Relaxed structures: Pm-3n Mo3Si(100) on Im-3m V(100)

2 cells of Mo3Si(100) on 5 of V(100), with [01-1] along [02-1]; the film is strained by −3.6% and −3.6% in the plane and +1.7% along its normal. The learned potential PET-MAD placed the film on the substrate, for up to three pairs of terminations. DFT then relaxed up to 6 Å on each side of the interface, with the rest of the substrate held and the rest of the film rigid, and the same atoms of each slab alone.

The interface (30 Mo, 10 Si and 40 V atoms), relaxed in r2SCAN+rVV10:
80
Lattice="2.9789 5.9578 0 -5.9578 2.9789 0 0 0 35.84" pbc="T T F"
V -1.492 1.482 6.684
V -4.471 4.461 6.684
V -1.492 4.461 6.684
V 1.487 4.461 6.684
V -1.492 7.44 6.684
V -2.98 2.973 8.02
V -0.001 2.973 8.02
V -2.98 5.952 8.02
V -0.001 5.952 8.02
V -2.98 8.931 8.02
V -1.49 1.487 9.518
V -4.469 4.466 9.518
V -1.49 4.466 9.518
V 1.489 4.466 9.518
V -1.49 7.445 9.518
V -2.979 2.977 11.044
V 0 2.977 11.044
V -2.979 5.956 11.044
V 0 5.956 11.044
V 2.979 5.956 11.044
V 1.538 4.425 12.439
V -1.466 1.491 12.469
V -1.488 4.441 12.523
V -1.436 7.502 12.463
V -4.503 4.426 12.611
V 0.147 6.041 13.821
V -2.855 5.793 13.91
V -0.208 2.859 14.036
V -2.93 8.873 13.998
V -2.891 3.082 14.363
V 1.638 4.22 15.085
V -0.93 4.819 15.417
V -1.38 7.27 15.367
V -4.953 4.387 15.645
V 1.229 6.703 16.259
V -3.04 5.322 16.703
V -3.498 2.733 17.133
V -1.26 3.228 17.076
V -2.853 8.011 17.136
V 0.905 4.086 17.212
Mo -0.927 6.035 17.954
Mo 0.576 1.536 18.138
Mo -2.053 1.902 19.367
Si -0.204 3.786 19.436
Mo -2.781 4.163 19.384
Mo 1.664 5.646 19.389
Mo -3.523 6.383 19.419
Si -1.67 8.234 19.411
Mo 0.567 1.545 20.642
Mo -0.937 6.011 20.608
Mo -3.536 2.66 21.89
Mo -1.304 3.401 21.897
Mo 0.932 4.153 21.897
Si -3.162 5.268 21.884
Si 1.297 6.756 21.865
Mo -2.797 7.88 21.9
Mo 0.557 1.543 23.134
Mo -0.932 6.014 23.118
Mo -2.05 1.918 24.376
Si -0.188 3.778 24.376
Mo -2.794 4.151 24.376
Mo 1.674 5.64 24.376
Mo -3.539 6.386 24.376
Si -1.677 8.246 24.376
Mo 0.558 1.543 25.635
Mo -0.932 6.011 25.635
Mo -3.544 2.659 26.814
Mo -1.301 3.405 26.814
Mo 0.924 4.148 26.814
Si -3.166 5.268 26.81
Si 1.302 6.758 26.81
Mo -2.79 7.873 26.814
Mo 0.558 1.544 28.236
Mo -0.931 6.012 28.236
Mo -2.053 1.927 29.137
Mo -2.786 4.135 29.135
Mo 1.682 5.625 29.135
Mo -3.542 6.396 29.137
Si -0.187 3.777 29.258
Si -1.676 8.245 29.258

The strained slab of Pm-3n Mo3Si(100) alone (30 Mo and 10 Si atoms), relaxed in r2SCAN+rVV10:
40
Lattice="2.9789 5.9578 0 -5.9578 2.9789 0 0 0 24" pbc="T T F"
Mo 0.538 1.526 6.518
Mo -0.952 5.995 6.518
Si -0.208 3.761 7.487
Si -1.697 8.229 7.487
Mo -2.07 1.9 7.651
Mo -2.815 4.135 7.651
Mo 1.654 5.624 7.651
Mo -3.559 6.368 7.651
Mo 0.537 1.528 8.867
Mo -0.953 5.996 8.867
Mo -3.565 2.643 10.084
Mo -1.32 3.391 10.084
Mo 0.904 4.133 10.084
Si -3.187 5.252 10.098
Si 1.281 6.741 10.098
Mo -2.81 7.86 10.084
Mo 0.537 1.528 11.369
Mo -0.953 5.996 11.369
Mo -2.07 1.902 12.587
Si -0.208 3.761 12.588
Mo -2.815 4.134 12.587
Mo 1.654 5.624 12.587
Mo -3.56 6.37 12.587
Si -1.698 8.23 12.588
Mo 0.537 1.527 13.846
Mo -0.952 5.995 13.846
Mo -3.565 2.642 15.025
Mo -1.322 3.389 15.025
Mo 0.903 4.132 15.025
Si -3.187 5.252 15.022
Si 1.281 6.741 15.022
Mo -2.811 7.857 15.025
Mo 0.538 1.528 16.447
Mo -0.952 5.996 16.447
Mo -2.073 1.911 17.348
Mo -2.807 4.119 17.346
Mo 1.661 5.608 17.346
Mo -3.563 6.379 17.348
Si -0.208 3.761 17.47
Si -1.697 8.229 17.47

The interface (30 Mo, 10 Si and 40 V atoms), relaxed in r2SCAN+rVV10:
80
Lattice="2.9789 5.9578 0 -5.9578 2.9789 0 0 0 38.4" pbc="T T F"
V -1.492 1.482 7.7
V -4.471 4.461 7.7
V -1.492 4.461 7.7
V 1.487 4.461 7.7
V -1.492 7.44 7.7
V -2.98 2.973 9.036
V -0.001 2.973 9.036
V -2.98 5.952 9.036
V -0.001 5.952 9.036
V -2.98 8.931 9.036
V -1.49 1.487 10.534
V -4.469 4.466 10.534
V -1.49 4.466 10.534
V 1.489 4.466 10.534
V -1.49 7.445 10.534
V -2.979 2.977 12.06
V 0 2.977 12.06
V -2.979 5.956 12.06
V 0 5.956 12.06
V 2.979 5.956 12.06
V -4.377 4.421 13.376
V -1.427 4.45 13.469
V 1.453 4.433 13.53
V -1.478 7.457 13.46
V -1.526 1.601 13.704
V -2.716 5.973 14.942
V 0.002 0.011 14.995
V -0.006 6.106 14.986
V 0.663 2.375 15.195
V -3.393 3.084 15.393
V -1.246 3.871 15.8
V 1.599 4.599 16.276
V -1.764 1.306 16.868
V -3.332 5.397 17.201
V -1.548 7.444 17.261
V -5.245 3.652 17.435
V 0.075 3.004 17.623
V -0.646 5.342 17.566
V -2.587 3.323 18.358
V 1.883 4.849 18.582
Mo -0.741 1.49 19.734
Si -4.807 2.599 19.701
Mo -4.442 5.194 19.748
Mo -2.227 5.965 19.743
Mo 0.023 6.733 19.681
Si -0.372 4.111 19.805
Mo -2.594 3.36 20.934
Mo 1.881 4.846 20.97
Si -1.848 1.129 22.217
Mo 0.018 2.982 22.231
Mo -5.198 3.729 22.228
Mo -0.726 5.227 22.226
Si -3.333 5.589 22.236
Mo -1.47 7.457 22.222
Mo -2.588 3.358 23.461
Mo 1.877 4.85 23.477
Mo -0.728 1.496 24.719
Si -4.824 2.614 24.719
Si -0.355 4.104 24.719
Mo -4.453 5.221 24.718
Mo -2.218 5.965 24.719
Mo 0.015 6.71 24.718
Mo -2.59 3.358 25.94
Mo 1.879 4.848 25.94
Si -1.843 1.126 27.186
Mo 0.017 2.987 27.187
Mo -5.195 3.732 27.186
Mo -0.727 5.222 27.186
Si -3.333 5.594 27.186
Mo -1.472 7.455 27.187
Mo -2.588 3.358 28.43
Mo 1.88 4.848 28.43
Mo -0.732 1.498 29.618
Mo -4.451 5.222 29.617
Mo -2.222 5.966 29.618
Mo 0.017 6.711 29.617
Si -4.825 2.617 29.776
Si -0.357 4.106 29.776
Mo -2.587 3.354 30.785
Mo 1.882 4.844 30.785

The strained slab of Pm-3n Mo3Si(100) alone (30 Mo and 10 Si atoms), relaxed in r2SCAN+rVV10:
40
Lattice="2.9789 5.9578 0 -5.9578 2.9789 0 0 0 24" pbc="T T F"
Si -4.841 2.609 6.451
Si -0.372 4.098 6.451
Mo -0.736 1.494 6.601
Mo -4.477 5.212 6.601
Mo -2.226 5.963 6.601
Mo -0.008 6.702 6.601
Mo -2.606 3.353 7.469
Mo 1.862 4.843 7.469
Si -1.862 1.119 8.946
Mo -0.002 2.987 8.942
Mo -5.211 3.72 8.942
Mo -0.743 5.209 8.942
Si -3.351 5.588 8.946
Mo -1.492 7.456 8.942
Mo -2.606 3.353 10.104
Mo 1.862 4.843 10.104
Mo -0.745 1.491 11.411
Si -4.84 2.609 11.411
Si -0.372 4.099 11.411
Mo -4.47 5.215 11.41
Mo -2.234 5.959 11.411
Mo -0.001 6.705 11.41
Mo -2.606 3.353 12.631
Mo 1.863 4.843 12.631
Si -1.859 1.121 13.877
Mo 0.001 2.981 13.879
Mo -5.212 3.727 13.878
Mo -0.743 5.216 13.878
Si -3.349 5.589 13.877
Mo -1.488 7.45 13.879
Mo -2.605 3.353 15.122
Mo 1.864 4.843 15.122
Mo -0.749 1.492 16.31
Mo -4.468 5.217 16.308
Mo -2.238 5.961 16.31
Mo 0.001 6.706 16.308
Si -4.841 2.611 16.468
Si -0.373 4.101 16.468
Mo -2.603 3.349 17.477
Mo 1.865 4.839 17.477
